Relaxed structures: Im-3m Cr(100) on P63/mmc Ti3Al(10-10)

6 cells of Cr(100) on 2 of Ti3Al(10-10), with [010] along [1-210]; the film is strained by +4.5% and −2.7% in the plane and −0.9% along its normal. The learned potential PET-MAD placed the film on the substrate, for up to three pairs of terminations. DFT then relaxed up to 6 Å on each side of the interface, with the rest of the substrate held and the rest of the film rigid, and the same atoms of each slab alone.

The interface (Al12Cr48Ti36), relaxed in r2SCAN+rVV10:
96
Lattice="0 5.7405 0 -9.2475 0 0 0 0 38.4" pbc="T T F"
Ti -5.784 1.369 6.691
Ti -1.16 1.369 6.691
Ti -5.783 4.375 6.688
Ti -1.16 4.375 6.688
Al -8.095 2.872 7.349
Al -3.471 2.872 7.349
Ti -8.093 0.001 7.474
Ti -3.469 0.001 7.474
Ti -5.781 2.871 8.99
Ti -1.157 2.871 8.99
Al -5.783 0.002 9.083
Al -1.159 0.002 9.083
Ti -8.093 1.414 9.847
Ti -3.469 1.414 9.847
Ti -8.094 4.33 9.848
Ti -3.47 4.33 9.848
Ti -5.78 1.405 11.545
Ti -1.156 1.405 11.545
Ti -5.78 4.335 11.545
Ti -1.156 4.335 11.545
Al -8.092 0 12.357
Al -3.468 0 12.357
Ti -8.092 2.87 12.391
Ti -3.468 2.87 12.391
Ti -5.78 0 13.979
Ti -1.156 0 13.979
Al -5.78 2.87 14.014
Al -1.156 2.87 14.014
Ti -8.092 1.465 14.825
Ti -3.468 1.465 14.825
Ti -8.092 4.276 14.825
Ti -3.468 4.276 14.825
Ti -1.154 1.478 16.429
Ti -1.154 4.267 16.436
Ti -5.778 1.473 16.558
Ti -5.778 4.276 16.561
Ti -8.084 0.002 17.326
Ti -3.471 0.002 17.327
Al -8.056 2.872 17.318
Al -3.5 2.872 17.318
Al -1.153 0.002 18.739
Ti -1.154 2.867 18.752
Al -5.777 5.738 19.105
Ti -5.777 2.865 19.183
Ti -8.336 1.414 19.787
Ti -3.218 1.414 19.787
Ti -8.336 4.332 19.784
Ti -3.217 4.332 19.784
Cr -1.152 0.009 21.38
Cr -1.152 2.879 21.417
Cr -7.215 0.009 21.583
Cr -4.336 0.008 21.584
Cr -7.249 2.877 21.606
Cr -4.302 2.876 21.607
Cr -8.841 1.439 22.916
Cr -2.709 1.439 22.916
Cr -8.841 4.318 22.916
Cr -2.709 4.318 22.916
Cr -5.775 1.452 23.036
Cr -5.775 4.306 23.036
Cr -1.151 0.009 24.402
Cr -1.151 2.879 24.413
Cr -7.328 0.009 24.466
Cr -4.222 0.009 24.466
Cr -7.33 2.879 24.482
Cr -4.22 2.879 24.482
Cr -8.868 1.443 25.907
Cr -5.775 1.444 25.936
Cr -2.682 1.443 25.908
Cr -8.868 4.315 25.907
Cr -5.775 4.314 25.936
Cr -2.682 4.316 25.907
Cr -7.316 0.009 27.399
Cr -4.234 0.009 27.399
Cr -1.151 0.009 27.399
Cr -7.316 2.879 27.399
Cr -4.234 2.879 27.399
Cr -1.151 2.879 27.399
Cr -8.857 1.444 28.86
Cr -5.775 1.444 28.86
Cr -2.692 1.444 28.86
Cr -8.857 4.314 28.86
Cr -5.775 4.314 28.86
Cr -2.692 4.314 28.86
Cr -7.316 0.009 30.322
Cr -4.234 0.009 30.322
Cr -1.151 0.009 30.322
Cr -7.316 2.879 30.322
Cr -4.234 2.879 30.322
Cr -1.151 2.879 30.322
Cr -8.857 1.444 31.783
Cr -5.775 1.444 31.783
Cr -2.692 1.444 31.783
Cr -8.857 4.314 31.783
Cr -5.775 4.314 31.783
Cr -2.692 4.314 31.783

The strained slab of Im-3m Cr(100) alone (Cr48), relaxed in r2SCAN+rVV10:
48
Lattice="0 5.7405 0 -9.2475 0 0 0 0 24" pbc="T T F"
Cr -7.316 0.01 6.842
Cr -4.233 0.01 6.842
Cr -1.151 0.01 6.842
Cr -7.316 2.88 6.842
Cr -4.233 2.88 6.842
Cr -1.151 2.88 6.842
Cr -8.857 1.445 8.294
Cr -5.774 1.445 8.294
Cr -2.692 1.445 8.294
Cr -8.857 4.315 8.294
Cr -5.774 4.315 8.294
Cr -2.692 4.315 8.294
Cr -7.316 0.01 9.784
Cr -4.233 0.01 9.784
Cr -1.151 0.01 9.784
Cr -7.316 2.88 9.784
Cr -4.233 2.88 9.784
Cr -1.151 2.88 9.784
Cr -8.857 1.445 11.255
Cr -5.774 1.445 11.255
Cr -2.692 1.445 11.255
Cr -8.857 4.315 11.255
Cr -5.774 4.315 11.255
Cr -2.692 4.315 11.255
Cr -7.316 0.01 12.731
Cr -4.233 0.01 12.731
Cr -1.151 0.01 12.731
Cr -7.316 2.88 12.731
Cr -4.233 2.88 12.731
Cr -1.151 2.88 12.731
Cr -8.857 1.445 14.192
Cr -5.774 1.445 14.192
Cr -2.692 1.445 14.192
Cr -8.857 4.315 14.192
Cr -5.774 4.315 14.192
Cr -2.692 4.315 14.192
Cr -7.316 0.01 15.653
Cr -4.233 0.01 15.653
Cr -1.151 0.01 15.653
Cr -7.316 2.88 15.653
Cr -4.233 2.88 15.653
Cr -1.151 2.88 15.653
Cr -8.857 1.445 17.115
Cr -5.774 1.445 17.115
Cr -2.692 1.445 17.115
Cr -8.857 4.315 17.115
Cr -5.774 4.315 17.115
Cr -2.692 4.315 17.115

The interface (Al12Cr48Ti36), relaxed in r2SCAN+rVV10:
96
Lattice="0 5.7405 0 -9.2475 0 0 0 0 38.4" pbc="T T F"
Ti -5.781 0.005 6.662
Ti -1.157 0.005 6.662
Al -5.782 2.874 6.701
Al -1.158 2.874 6.701
Ti -8.093 1.465 7.516
Ti -3.47 1.465 7.516
Ti -8.086 4.28 7.516
Ti -3.463 4.28 7.516
Ti -5.782 1.438 9.152
Ti -1.159 1.438 9.152
Ti -5.779 4.302 9.153
Ti -1.155 4.302 9.153
Ti -8.091 0.003 10.01
Ti -3.468 0.003 10.01
Al -8.096 2.872 9.985
Al -3.472 2.872 9.985
Al -5.78 0 11.63
Al -1.156 0 11.63
Ti -5.78 2.87 11.595
Ti -1.156 2.87 11.595
Ti -8.092 1.405 12.441
Ti -3.468 1.405 12.441
Ti -8.092 4.335 12.441
Ti -3.468 4.335 12.441
Ti -5.78 1.405 14.133
Ti -1.156 1.405 14.133
Ti -5.78 4.335 14.133
Ti -1.156 4.335 14.133
Al -8.092 0 14.944
Al -3.468 0 14.944
Ti -8.092 2.87 14.978
Ti -3.468 2.87 14.978
Al -5.78 2.867 16.461
Ti -5.78 5.737 16.486
Al -1.156 2.867 16.625
Ti -1.156 5.737 16.749
Ti -8.113 1.503 17.434
Ti -3.447 1.503 17.434
Ti -8.113 4.23 17.436
Ti -3.447 4.23 17.436
Ti -5.78 1.478 18.756
Ti -5.78 4.251 18.758
Ti -1.157 2.856 19.542
Ti -7.71 5.733 19.827
Ti -3.851 5.733 19.828
Ti -1.157 5.728 19.751
Al -7.672 2.861 20.007
Al -3.889 2.861 20.008
Cr -5.781 1.431 21.466
Cr -5.781 4.282 21.467
Cr -8.961 1.411 21.612
Cr -2.6 1.411 21.612
Cr -8.962 4.305 21.613
Cr -2.599 4.305 21.613
Cr -7.337 2.857 22.966
Cr -4.224 2.857 22.966
Cr -1.157 2.857 23.028
Cr -7.334 5.727 22.976
Cr -4.228 5.727 22.976
Cr -1.157 5.727 23.038
Cr -8.857 1.422 24.503
Cr -5.781 1.422 24.464
Cr -2.704 1.422 24.503
Cr -8.858 4.291 24.503
Cr -5.781 4.29 24.464
Cr -2.704 4.291 24.503
Cr -7.316 2.856 25.95
Cr -4.245 2.856 25.95
Cr -1.157 2.856 25.962
Cr -7.316 5.726 25.951
Cr -4.245 5.726 25.951
Cr -1.157 5.726 25.963
Cr -8.863 1.42 27.437
Cr -5.781 1.42 27.437
Cr -2.698 1.42 27.437
Cr -8.863 4.29 27.437
Cr -5.781 4.29 27.437
Cr -2.698 4.29 27.437
Cr -7.322 2.855 28.898
Cr -4.239 2.855 28.898
Cr -1.157 2.855 28.898
Cr -7.322 5.726 28.898
Cr -4.239 5.726 28.898
Cr -1.157 5.726 28.898
Cr -8.863 1.42 30.36
Cr -5.781 1.42 30.36
Cr -2.698 1.42 30.36
Cr -8.863 4.29 30.36
Cr -5.781 4.29 30.36
Cr -2.698 4.29 30.36
Cr -7.322 2.855 31.821
Cr -4.239 2.855 31.821
Cr -1.157 2.855 31.821
Cr -7.322 5.726 31.821
Cr -4.239 5.726 31.821
Cr -1.157 5.726 31.821
